Relaxed structures from a DFT study of interstitial H in amorphous InGaZnO4

They can include metastable forms and reference structures, such as a clean host or a free molecule. Learned potentials proposed many of the starting structures, and made any amorphous part.

A periodic cell (Ga24HIn24O96Zn24, charge +1), relaxed in HSE06:
169
Lattice="12.9211 0 0 0 12.9211 0 0 0 12.9211" pbc="T T T"
Zn 11.921 5.26 0.102
O 3.632 12.252 0.064
Ga 8.886 6.867 0.178
O 9.116 11.501 0.238
O 8.35 3.674 0.252
In 3.76 4.659 0.469
O 2.855 6.731 0.524
Ga 10.019 0.102 0.604
O 5.947 7.897 0.657
Ga 4.126 8.152 0.853
O 1.272 11.22 0.905
O 11.453 9.749 1.05
O 6.495 1.508 1.145
O 5.836 4.876 1.095
O 3.494 2.363 1.305
In 7.437 9.785 1.287
O 0.547 2.574 1.431
O 9.656 1.674 1.466
In 12.06 7.85 1.454
Ga 7.972 2.479 1.626
O 12.901 5.971 1.572
Ga 12.51 11.118 1.552
O 11.507 12.677 1.623
O 3.423 9.555 1.81
O 8.157 6.513 1.868
In 11.501 2.725 2.043
Ga 6.261 6.465 2.008
In 2.984 11.575 2.039
H 1.678 9.023 2.097
Ga 2.051 3.069 2.298
Zn 1.732 6.3 2.261
Zn 4.96 1.488 2.378
O 2.896 4.737 2.374
O 4.549 7.253 2.632
O 0.948 8.654 2.636
O 6.06 10.034 2.834
O 10.837 4.465 2.866
O 8.748 9.959 2.953
Zn 9.43 5.715 3.111
O 3.827 0.083 3.165
O 10.783 7.38 3.165
O 8.149 3.009 3.341
O 12.531 11.031 3.419
Zn 12.233 5.476 3.72
In 4.203 9.168 3.732
O 4.995 2.821 3.759
In 11.263 12.661 3.838
O 6.25 5.873 3.941
Ga 9.797 8.733 3.885
O 11.594 1.813 3.951
Zn 4.06 5.974 4.012
O 9.171 0.261 4.054
O 1.912 2.721 4.081
O 1.044 6.199 4.118
Ga 0.824 9.883 4.13
O 2.512 10.668 4.065
Ga 7.202 9.756 4.254
Zn 9.621 2.211 4.367
In 6.651 3.86 4.383
O 8.123 8.185 4.63
Ga 3.559 3.017 4.884
O 8.717 5.357 4.988
In 2.973 12.744 5.04
O 3.35 7.692 5.127
O 0.959 0.241 5.172
Ga 7.435 6.657 5.215
Ga 7.89 12.756 5.239
O 5.509 9.461 5.334
In 0.244 2.442 5.351
Ga 1.57 7.278 5.447
O 10.595 9.482 5.358
O 6.14 0.182 5.51
O 12.06 4.361 5.475
O 3.848 4.739 5.45
O 0.532 8.818 5.62
O 7.78 10.899 5.619
O 11.287 12.336 5.874
O 3.618 1.609 6.08
O 9.575 2.736 6.21
O 6.412 3.461 6.352
In 10.137 4.733 6.486
In 9.801 11.069 6.481
Zn 4.72 8.024 6.612
In 5.646 11.199 6.646
O 3.599 11.637 6.665
Ga 12.901 12.65 6.662
O 6.517 6.892 6.793
In 11.717 8.533 6.913
In 5.716 1.619 7.01
O 1.619 3.575 6.951
O 10.53 6.841 7.041
O 8.676 12.854 6.972
Zn 0.107 4.905 7.079
O 1.289 6.47 7.123
O 0.02 1.479 7.252
In 3.041 5.107 7.296
Ga 9.117 1.631 7.549
Zn 6.694 5.003 7.457
Zn 2.306 10.789 7.734
O 0.475 11.215 7.657
Zn 2.404 1.972 7.762
O 3.887 6.878 7.981
O 5.533 9.599 8.028
O 8.618 5.104 8.105
O 10.71 10.104 8.052
O 11.558 4.319 8.214
O 5.813 12.622 8.237
Zn 6.731 8.13 8.407
O 7.573 1.982 8.544
O 4.389 2.064 8.544
Zn 12.053 2.394 8.645
Ga 9.431 6.732 8.557
Zn 1.746 7.709 8.709
O 2.789 9.318 8.814
O 10.342 1.481 8.879
O 12.764 8.383 8.914
O 8.496 8.264 8.985
O 2.165 0.526 9.105
O 5.929 4.934 9.172
Zn 7.386 0.12 9.285
O 3.11 4.407 9.292
In 12.411 10.441 9.419
In 4.212 0.174 9.532
Zn 9.442 9.842 9.535
Zn 8.023 3.725 9.582
Ga 4.44 9.555 9.555
In 4.445 6.285 9.926
O 8.954 11.827 9.935
O 11.986 12.501 9.938
Ga 11.288 4.665 10.045
O 10.488 6.395 9.974
In 4.866 3.367 10.095
Ga 10.305 0.221 10.177
O 5.516 8.116 10.208
Ga 0.839 0.015 10.281
O 12.801 3.151 10.296
O 2.286 6.683 10.43
In 1.476 4.588 10.536
O 1.14 11.118 10.549
O 4.163 11.169 10.451
O 9.748 3.754 10.572
O 10.912 9.579 10.828
In 11.832 7.632 10.903
O 12.616 5.576 11.138
O 6.602 12.899 11.132
O 4.411 1.563 11.218
O 6.764 3.212 11.159
O 4.797 5.007 11.606
Zn 7.934 11.6 11.66
O 9.981 1.02 11.84
Zn 6.729 8.151 11.779
O 1.027 0.867 11.881
O 7.637 6.244 11.886
Ga 1.996 7.572 12.01
Zn 6.281 1.576 12.146
O 3.311 8.909 12.087
In 2.378 10.741 12.06
Zn 5.252 11.662 12.053
Ga 9.737 2.912 12.178
O 2.192 3.625 12.219
Zn 0.194 2.597 12.284
O 0.339 8.187 12.331
Ga 6.775 4.689 12.364
O 6.578 10.347 12.37
In 2.862 1.427 12.543
Zn 10.146 9.864 12.605
O 8.574 8.681 12.785
O 11.377 3.395 12.91
O 10.711 6.847 12.906

A periodic cell (Ga24HIn24O96Zn24, charge -1), relaxed in r2SCAN:
169
Lattice="12.9211 0 0 0 12.9211 0 0 0 12.9211" pbc="T T T"
O 11.34 3.411 0.008
Zn 11.905 5.273 0.118
O 3.55 12.332 0.066
Ga 8.838 6.864 0.214
O 8.984 11.499 0.157
O 8.327 3.691 0.301
In 3.715 4.707 0.501
O 2.794 6.745 0.506
O 5.819 7.695 0.549
Ga 9.939 0.084 0.553
Ga 4.073 8.174 0.81
O 1.2 11.236 0.842
O 11.354 9.725 1.038
O 6.434 1.472 1.144
O 5.804 4.811 1.144
O 3.453 2.464 1.331
O 0.519 2.579 1.449
In 7.601 10.055 1.376
O 9.588 1.63 1.481
In 12.075 7.851 1.497
Ga 12.456 11.068 1.51
Ga 7.908 2.454 1.626
O 12.866 5.894 1.634
O 11.417 12.616 1.589
O 3.694 9.719 1.696
O 8.104 6.483 1.892
In 11.449 2.683 2.047
Ga 6.194 6.464 1.988
In 2.877 11.569 2.03
Ga 1.992 3.177 2.323
Zn 1.677 6.543 2.332
Zn 4.892 1.501 2.368
O 2.82 4.853 2.416
O 4.464 7.284 2.627
O 0.902 8.459 2.61
O 10.766 4.402 2.944
O 6.16 10.044 2.882
O 3.749 0.104 3.141
Zn 9.403 5.72 3.107
O 8.862 10.075 3.09
O 10.736 7.348 3.19
O 8.074 2.929 3.355
O 12.519 10.953 3.377
Zn 12.247 5.413 3.671
In 4.205 9.183 3.68
O 4.957 2.804 3.77
In 11.175 12.529 3.817
O 11.542 1.707 3.927
O 6.173 5.896 3.921
Ga 9.833 8.735 3.946
O 9.095 0.187 4.019
Zn 3.94 5.965 3.979
Ga 0.821 9.7 3.969
O 2.487 10.612 4.01
O 1.883 2.718 4.088
O 1.036 6.083 4.218
Zn 9.574 2.128 4.316
Ga 7.22 9.741 4.332
In 6.613 3.884 4.372
O 8.138 8.166 4.64
Ga 3.529 2.999 4.907
O 8.633 5.318 4.953
In 2.943 12.691 5.028
O 0.915 0.185 5.135
O 3.318 7.678 5.135
Ga 7.375 6.652 5.192
Ga 7.835 12.734 5.247
In 0.205 2.36 5.32
O 5.486 9.43 5.338
O 10.578 9.507 5.432
O 6.071 0.142 5.489
O 12.075 4.264 5.452
O 3.833 4.729 5.451
Ga 1.536 7.263 5.472
O 0.525 8.812 5.615
O 7.736 10.88 5.723
O 11.226 12.332 5.889
O 3.572 1.571 6.089
O 9.534 2.701 6.137
O 6.356 3.449 6.346
In 10.142 4.677 6.384
Zn 4.689 7.994 6.599
In 9.742 11.081 6.595
Ga 12.873 12.587 6.638
In 5.605 11.163 6.677
O 3.543 11.59 6.675
O 6.448 6.853 6.766
O 10.633 6.756 6.925
In 11.726 8.545 6.938
In 5.682 1.596 7.009
O 1.615 3.56 7.004
Zn 0.098 4.901 7.039
O 8.625 12.913 6.96
O 1.277 6.46 7.17
O 0.069 1.417 7.254
In 3.039 5.099 7.313
Zn 6.677 4.989 7.438
Ga 9.068 1.688 7.547
O 0.41 11.153 7.652
Zn 2.374 1.927 7.773
Zn 2.252 10.762 7.766
O 8.631 5.028 8.008
O 3.894 6.872 8.013
O 5.458 9.56 8.047
O 11.557 4.307 8.184
O 10.614 10.079 8.15
O 5.8 12.615 8.242
Ga 9.464 6.658 8.399
Zn 6.691 8.115 8.436
O 7.517 2.029 8.543
O 4.366 2.05 8.562
Zn 12.106 2.408 8.592
O 8.524 8.179 8.616
Zn 1.7 7.706 8.732
O 10.343 1.633 8.836
O 12.729 8.39 8.929
O 2.734 9.315 8.878
O 2.173 0.489 9.125
O 6.007 4.92 9.208
Zn 7.383 0.159 9.284
O 3.146 4.42 9.325
In 12.304 10.468 9.454
In 4.237 0.16 9.601
Zn 7.963 3.785 9.587
Ga 4.4 9.531 9.609
Zn 9.253 9.725 9.597
O 8.968 12.072 9.846
O 10.452 6.387 9.892
O 11.963 12.588 9.879
Ga 11.25 4.656 10.012
In 4.457 6.282 9.964
Ga 10.298 0.369 10.142
In 4.88 3.354 10.112
O 5.521 8.116 10.242
Ga 0.809 0.041 10.286
O 12.777 3.146 10.284
O 2.242 6.673 10.426
In 1.448 4.598 10.514
H 7.828 9.859 10.456
O 4.135 11.149 10.516
O 9.693 3.795 10.581
O 1.057 11.132 10.563
O 10.84 9.553 10.825
In 11.761 7.613 10.905
O 12.559 5.565 11.14
O 6.524 12.82 11.122
O 6.765 3.178 11.203
O 4.386 1.586 11.259
Zn 7.84 11.333 11.412
O 4.795 4.994 11.631
O 10.003 1.085 11.849
O 0.973 0.905 11.887
O 7.644 6.223 11.885
Zn 6.711 8.315 11.859
Ga 1.928 7.575 12.004
O 3.258 8.898 12.021
In 2.361 10.752 12.036
Zn 6.272 1.512 12.138
Ga 9.692 2.953 12.188
O 2.13 3.658 12.232
Zn 5.2 11.686 12.182
Zn 0.151 2.633 12.29
O 0.27 8.178 12.332
Ga 6.747 4.695 12.393
In 2.811 1.477 12.579
Zn 10.082 9.839 12.57
O 6.45 10.351 12.57
O 10.674 6.845 12.914
O 8.518 8.693 12.916

A periodic cell (Ga24HIn24O96Zn24, charge -1), relaxed in HSE06:
169
Lattice="12.9211 0 0 0 12.9211 0 0 0 12.9211" pbc="T T T"
O 11.34 3.416 0.012
O 8.512 8.701 0.02
Zn 11.89 5.288 0.114
O 3.544 12.319 0.06
Ga 8.826 6.872 0.218
O 8.996 11.503 0.17
O 8.315 3.658 0.285
In 3.706 4.72 0.489
O 2.796 6.753 0.509
O 5.802 7.684 0.541
Ga 9.951 0.087 0.558
Ga 4.07 8.176 0.822
O 1.209 11.239 0.855
O 11.377 9.726 1.023
O 6.434 1.472 1.147
O 5.786 4.816 1.12
O 3.435 2.438 1.329
In 7.609 10.071 1.386
O 9.597 1.627 1.493
O 0.508 2.589 1.454
In 12.06 7.854 1.505
Ga 12.464 11.066 1.52
Ga 7.914 2.442 1.628
O 12.848 5.909 1.634
O 11.421 12.608 1.592
O 3.7 9.708 1.723
O 8.093 6.464 1.886
In 11.449 2.695 2.047
Ga 6.189 6.455 1.979
In 2.885 11.552 2.031
Ga 1.991 3.17 2.316
Zn 1.659 6.538 2.325
Zn 4.881 1.495 2.369
O 2.812 4.845 2.394
O 4.484 7.282 2.641
O 0.876 8.462 2.613
O 10.769 4.401 2.937
O 6.171 10.052 2.88
O 3.748 0.079 3.144
Zn 9.401 5.717 3.112
O 8.859 10.072 3.096
O 10.721 7.357 3.183
O 8.064 2.934 3.354
O 12.514 10.96 3.382
Zn 12.246 5.42 3.673
In 4.209 9.181 3.689
O 4.934 2.802 3.772
In 11.176 12.544 3.805
O 11.546 1.71 3.919
O 6.183 5.861 3.918
O 9.104 0.192 4.03
Zn 3.945 5.957 3.984
Ga 9.814 8.727 3.952
Ga 0.813 9.702 3.969
O 2.479 10.602 4.004
O 1.872 2.73 4.086
O 1.038 6.092 4.216
Zn 9.571 2.136 4.321
Ga 7.216 9.744 4.333
In 6.591 3.858 4.368
O 8.114 8.158 4.619
Ga 3.511 3.001 4.914
O 8.655 5.331 4.968
In 2.94 12.693 5.022
O 0.93 0.198 5.143
O 3.318 7.682 5.132
Ga 7.374 6.638 5.182
In 0.198 2.363 5.31
O 5.482 9.449 5.333
Ga 7.854 12.724 5.26
O 10.56 9.472 5.448
O 6.099 0.146 5.516
O 12.067 4.261 5.452
O 3.819 4.726 5.463
Ga 1.537 7.268 5.471
O 0.514 8.807 5.614
O 7.746 10.876 5.722
O 11.243 12.293 5.86
O 3.578 1.569 6.084
O 9.54 2.701 6.149
O 6.358 3.441 6.338
In 10.142 4.675 6.395
Zn 4.69 7.99 6.595
In 9.759 11.066 6.582
O 3.547 11.585 6.647
Ga 12.868 12.599 6.627
In 5.602 11.173 6.674
O 6.451 6.85 6.754
O 10.643 6.748 6.946
In 11.72 8.533 6.944
In 5.685 1.599 7.012
O 1.622 3.559 7.003
Zn 0.102 4.894 7.03
O 8.664 12.896 6.957
O 0.028 1.431 7.225
O 1.281 6.46 7.163
In 3.029 5.103 7.319
Zn 6.68 4.985 7.439
Ga 9.086 1.671 7.548
Zn 2.25 10.767 7.743
O 0.416 11.19 7.667
Zn 2.396 1.937 7.774
O 8.633 5.027 8.019
O 3.894 6.862 8.012
O 5.478 9.569 8.036
O 10.622 10.082 8.144
O 11.561 4.314 8.187
O 5.787 12.619 8.244
Ga 9.472 6.648 8.413
Zn 6.699 8.114 8.428
O 7.533 2.016 8.531
O 4.381 2.054 8.564
Zn 12.101 2.418 8.591
O 8.529 8.163 8.629
Zn 1.704 7.71 8.734
O 10.348 1.622 8.846
O 2.752 9.317 8.841
O 12.731 8.404 8.921
O 2.178 0.501 9.127
O 5.976 4.923 9.194
Zn 7.373 0.157 9.29
O 3.123 4.417 9.323
In 12.307 10.472 9.448
In 4.234 0.171 9.601
Zn 7.978 3.764 9.587
Ga 4.407 9.543 9.581
Zn 9.266 9.708 9.599
O 10.471 6.387 9.896
O 8.963 12.085 9.863
O 11.967 12.579 9.9
Ga 11.264 4.655 10.015
In 4.457 6.288 9.958
In 4.865 3.368 10.108
Ga 10.303 0.363 10.152
O 5.503 8.126 10.235
Ga 0.816 0.034 10.282
O 12.791 3.159 10.28
O 2.249 6.68 10.433
In 1.454 4.604 10.532
H 7.84 9.85 10.483
O 4.135 11.155 10.494
O 9.709 3.79 10.582
O 1.059 11.13 10.564
O 10.853 9.547 10.824
In 11.767 7.613 10.904
O 12.566 5.564 11.14
O 6.519 12.829 11.131
O 4.377 1.593 11.249
O 6.747 3.193 11.19
Zn 7.846 11.354 11.433
O 4.774 5 11.617
O 0.993 0.911 11.873
O 10.014 1.085 11.859
O 7.645 6.219 11.893
Zn 6.694 8.348 11.87
Ga 1.932 7.583 12.008
In 2.348 10.764 12.041
Zn 6.266 1.529 12.137
O 3.235 8.92 12.053
Ga 9.702 2.953 12.189
O 2.136 3.663 12.238
Zn 5.196 11.676 12.16
Zn 0.155 2.632 12.291
O 0.267 8.157 12.322
Ga 6.741 4.698 12.386
In 2.818 1.471 12.573
Zn 10.085 9.829 12.574
O 6.456 10.362 12.59
O 10.66 6.857 12.916

A periodic cell (Ga24HIn24O96Zn24, charge -1), relaxed in r2SCAN:
169
Lattice="12.9211 0 0 0 12.9211 0 0 0 12.9211" pbc="T T T"
Zn 11.939 5.254 0.051
O 3.585 12.323 0.083
Ga 8.855 6.857 0.2
O 9 11.501 0.152
O 8.349 3.701 0.302
Ga 9.948 0.092 0.545
In 3.725 4.717 0.496
O 2.812 6.754 0.499
O 5.824 7.689 0.531
Ga 4.084 8.182 0.8
O 1.222 11.187 0.849
O 11.378 9.71 1.013
O 5.814 4.811 1.145
O 6.452 1.474 1.158
O 3.473 2.471 1.355
In 7.627 10.055 1.374
O 9.607 1.636 1.48
O 0.534 2.596 1.451
In 12.078 7.828 1.473
Ga 12.467 11.061 1.498
Ga 7.927 2.462 1.626
O 12.877 5.874 1.588
O 11.428 12.611 1.573
O 3.72 9.719 1.695
O 8.113 6.482 1.879
In 11.463 2.699 2.03
Ga 6.203 6.469 1.979
In 2.893 11.564 2.029
Ga 2.005 3.191 2.33
Zn 1.676 6.539 2.316
Zn 4.907 1.495 2.383
O 2.835 4.867 2.419
O 4.486 7.289 2.621
O 0.901 8.446 2.594
O 10.776 4.405 2.947
O 6.183 10.049 2.876
O 3.755 0.102 3.149
Zn 9.405 5.719 3.097
O 8.887 10.084 3.088
O 10.745 7.344 3.175
O 8.095 2.951 3.352
O 12.526 10.952 3.365
Zn 12.246 5.422 3.67
In 4.223 9.184 3.675
O 4.966 2.801 3.784
In 11.184 12.538 3.802
O 11.551 1.72 3.914
O 6.182 5.895 3.914
Ga 9.85 8.735 3.94
Ga 0.832 9.698 3.947
O 9.102 0.205 4.015
Zn 3.952 5.964 3.967
O 2.497 10.607 4.003
O 1.882 2.741 4.096
O 1.031 6.082 4.206
Zn 9.591 2.142 4.318
Ga 7.239 9.755 4.33
In 6.621 3.886 4.37
O 8.149 8.174 4.629
Ga 3.533 3.001 4.912
O 8.644 5.339 4.948
In 2.94 12.695 5.035
O 0.918 0.199 5.135
O 3.328 7.673 5.126
Ga 7.373 6.665 5.18
In 0.2 2.369 5.324
O 5.499 9.441 5.334
Ga 7.849 12.753 5.252
O 3.839 4.734 5.448
O 10.588 9.506 5.429
O 6.083 0.158 5.492
O 12.073 4.281 5.479
Ga 1.544 7.26 5.459
O 0.542 8.814 5.595
O 7.746 10.897 5.72
O 11.23 12.33 5.869
O 3.572 1.58 6.099
O 9.537 2.722 6.142
O 6.371 3.46 6.347
In 10.144 4.7 6.375
Zn 4.688 8.01 6.595
In 9.749 11.082 6.585
Ga 12.867 12.606 6.635
In 5.607 11.176 6.673
O 3.545 11.601 6.683
O 6.45 6.864 6.758
O 10.689 6.78 6.912
In 11.771 8.589 6.934
O 8.645 0.008 6.962
In 5.686 1.608 7.011
O 1.614 3.574 7.028
Zn 0.102 4.914 7.06
O 0.02 1.438 7.243
O 1.287 6.47 7.163
In 3.049 5.109 7.307
Zn 6.687 5.008 7.425
Ga 9.083 1.705 7.554
O 0.41 11.156 7.627
Zn 2.37 1.943 7.795
Zn 2.257 10.806 7.809
O 8.658 5.102 7.985
O 3.909 6.879 8.015
O 5.427 9.575 8.041
O 10.66 10.116 8.143
O 11.579 4.318 8.247
O 5.812 12.622 8.242
Ga 9.423 6.785 8.29
Zn 6.674 8.147 8.434
O 7.524 2.041 8.543
O 8.512 8.326 8.453
O 4.377 2.055 8.57
Zn 12.129 2.422 8.664
Zn 1.711 7.703 8.734
O 10.342 1.672 8.861
O 12.745 8.407 8.937
O 2.722 9.325 8.894
O 2.183 0.478 9.104
O 6.055 4.899 9.213
Zn 7.39 0.168 9.285
O 3.191 4.438 9.318
In 12.338 10.516 9.459
In 4.238 0.158 9.592
Zn 7.894 3.808 9.583
Ga 4.391 9.531 9.616
Zn 9.281 9.777 9.573
O 8.98 12.064 9.829
Ga 11.023 4.838 9.927
O 10.328 6.557 9.862
O 11.977 12.629 9.902
In 4.465 6.273 9.96
Ga 10.298 0.375 10.135
In 4.883 3.348 10.129
O 5.533 8.114 10.228
Ga 0.815 0.153 10.312
O 0.242 2.784 10.255
O 2.217 6.635 10.419
In 1.445 4.516 10.473
H 7.876 9.826 10.485
O 1.087 11.201 10.532
O 4.154 11.155 10.518
O 9.628 3.839 10.574
O 10.866 9.585 10.814
In 11.779 7.637 10.864
O 12.47 5.444 10.998
O 6.551 12.815 11.127
O 6.757 3.168 11.23
O 4.399 1.57 11.261
Zn 7.856 11.327 11.409
O 4.818 5.009 11.628
O 9.974 1.095 11.837
O 7.653 6.223 11.876
Zn 6.729 8.317 11.855
O 1.02 0.789 12.019
Ga 1.951 7.564 11.985
O 3.25 8.913 12.005
In 2.365 10.788 12.015
Zn 6.283 1.496 12.153
Ga 9.699 2.962 12.173
O 2.171 3.675 12.241
Zn 5.221 11.677 12.184
Zn 0.197 2.566 12.293
O 0.268 8.096 12.313
Ga 6.755 4.699 12.398
In 2.847 1.475 12.607
Zn 10.096 9.842 12.556
O 6.472 10.34 12.566
O 11.371 3.384 12.881
O 10.688 6.816 12.873
O 8.544 8.688 12.92

A periodic cell (Ga24HIn24O96Zn24, charge -1), relaxed in HSE06:
169
Lattice="12.9211 0 0 0 12.9211 0 0 0 12.9211" pbc="T T T"
O 8.535 8.699 0.019
Zn 11.919 5.273 0.054
O 3.577 12.311 0.075
Ga 8.841 6.868 0.204
O 9.009 11.507 0.163
O 8.336 3.669 0.289
In 3.716 4.73 0.484
O 2.813 6.759 0.502
O 5.809 7.681 0.526
Ga 9.959 0.095 0.551
Ga 4.08 8.181 0.812
O 1.228 11.203 0.861
O 11.401 9.714 0.998
O 5.794 4.817 1.124
O 6.453 1.471 1.162
O 3.453 2.441 1.351
O 0.522 2.605 1.449
In 7.629 10.071 1.382
O 9.615 1.633 1.491
In 12.065 7.835 1.481
Ga 12.475 11.062 1.509
Ga 7.932 2.449 1.629
O 12.857 5.891 1.594
O 11.43 12.604 1.578
O 3.72 9.708 1.719
O 8.103 6.465 1.873
In 11.463 2.711 2.03
Ga 6.199 6.461 1.972
In 2.901 11.549 2.031
Ga 2.003 3.18 2.32
Zn 1.658 6.535 2.311
Zn 4.897 1.489 2.384
O 2.826 4.856 2.396
O 4.502 7.286 2.635
O 0.876 8.451 2.599
O 10.781 4.403 2.944
O 6.189 10.057 2.873
Zn 9.406 5.719 3.1
O 8.882 10.083 3.089
O 3.758 0.076 3.152
O 10.729 7.356 3.167
O 8.082 2.953 3.352
O 12.522 10.96 3.371
Zn 12.247 5.429 3.673
In 4.226 9.182 3.683
O 4.944 2.8 3.782
In 11.186 12.553 3.791
O 11.557 1.723 3.906
O 6.193 5.863 3.911
Ga 9.83 8.732 3.941
Ga 0.824 9.7 3.949
O 9.112 0.211 4.029
Zn 3.952 5.956 3.97
O 2.49 10.597 3.998
O 1.871 2.749 4.093
O 1.035 6.094 4.207
Zn 9.59 2.151 4.323
Ga 7.232 9.76 4.329
In 6.599 3.862 4.365
O 8.124 8.169 4.604
Ga 3.516 3.003 4.917
O 8.669 5.352 4.96
In 2.941 12.7 5.027
O 0.936 0.212 5.144
O 3.328 7.68 5.125
Ga 7.378 6.652 5.168
In 0.194 2.373 5.314
O 5.495 9.461 5.328
Ga 7.868 12.746 5.265
O 10.569 9.475 5.44
O 6.111 0.163 5.52
O 12.069 4.279 5.479
O 3.823 4.731 5.457
Ga 1.546 7.266 5.461
O 0.532 8.811 5.599
O 7.757 10.895 5.716
O 11.251 12.293 5.841
O 3.58 1.579 6.094
O 9.544 2.722 6.152
O 6.369 3.456 6.339
In 10.146 4.696 6.386
Zn 4.694 8.002 6.587
In 9.767 11.071 6.57
Ga 12.866 12.617 6.626
O 6.461 6.863 6.744
In 5.607 11.187 6.669
O 3.552 11.595 6.651
O 10.692 6.772 6.931
In 11.757 8.573 6.933
In 5.692 1.613 7.016
O 1.624 3.573 7.03
O 8.684 12.913 6.96
Zn 0.108 4.905 7.053
O 12.908 1.45 7.216
O 1.296 6.469 7.16
In 3.043 5.11 7.313
Zn 6.691 5.006 7.424
Ga 9.104 1.689 7.556
O 0.42 11.194 7.646
Zn 2.396 1.952 7.797
Zn 2.256 10.783 7.758
O 8.66 5.096 7.991
O 3.928 6.858 8.01
O 5.449 9.583 8.028
O 10.663 10.115 8.132
O 11.581 4.324 8.245
O 5.798 12.625 8.244
Ga 9.434 6.765 8.313
Zn 6.683 8.148 8.425
O 7.541 2.029 8.531
O 8.519 8.297 8.491
O 4.393 2.058 8.572
Zn 12.135 2.428 8.661
Zn 1.704 7.705 8.742
O 2.742 9.315 8.848
O 10.354 1.658 8.868
O 12.741 8.416 8.928
O 2.189 0.497 9.12
O 6.042 4.894 9.205
Zn 7.382 0.167 9.29
O 3.176 4.437 9.319
In 12.335 10.511 9.448
In 4.237 0.168 9.594
Zn 7.905 3.797 9.583
Ga 4.397 9.541 9.586
Zn 9.289 9.765 9.577
O 8.978 12.079 9.846
Ga 11.056 4.824 9.939
O 10.355 6.54 9.869
O 11.982 12.613 9.917
In 4.471 6.274 9.952
Ga 10.308 0.371 10.145
In 4.873 3.359 10.126
O 5.513 8.123 10.222
Ga 0.825 0.113 10.309
O 0.206 2.854 10.265
O 2.228 6.645 10.424
In 1.455 4.532 10.495
H 7.875 9.831 10.5
O 1.081 11.176 10.543
O 4.147 11.156 10.496
O 9.648 3.833 10.574
O 10.874 9.579 10.812
In 11.779 7.64 10.866
O 12.484 5.462 11.01
O 6.543 12.824 11.134
O 6.74 3.179 11.221
O 4.39 1.577 11.253
Zn 7.861 11.351 11.429
O 4.802 5.014 11.615
O 9.993 1.096 11.847
O 7.652 6.219 11.885
Zn 6.71 8.348 11.864
O 1.033 0.806 11.989
Ga 1.951 7.57 11.991
O 3.228 8.929 12.036
In 2.355 10.792 12.028
Zn 6.276 1.511 12.154
Ga 9.707 2.963 12.174
O 2.182 3.679 12.245
Zn 5.214 11.668 12.16
Zn 0.19 2.57 12.286
O 0.265 8.08 12.304
Ga 6.748 4.701 12.392
In 2.849 1.471 12.596
Zn 10.098 9.835 12.561
O 6.475 10.352 12.583
O 11.365 3.395 12.891
O 10.673 6.834 12.881
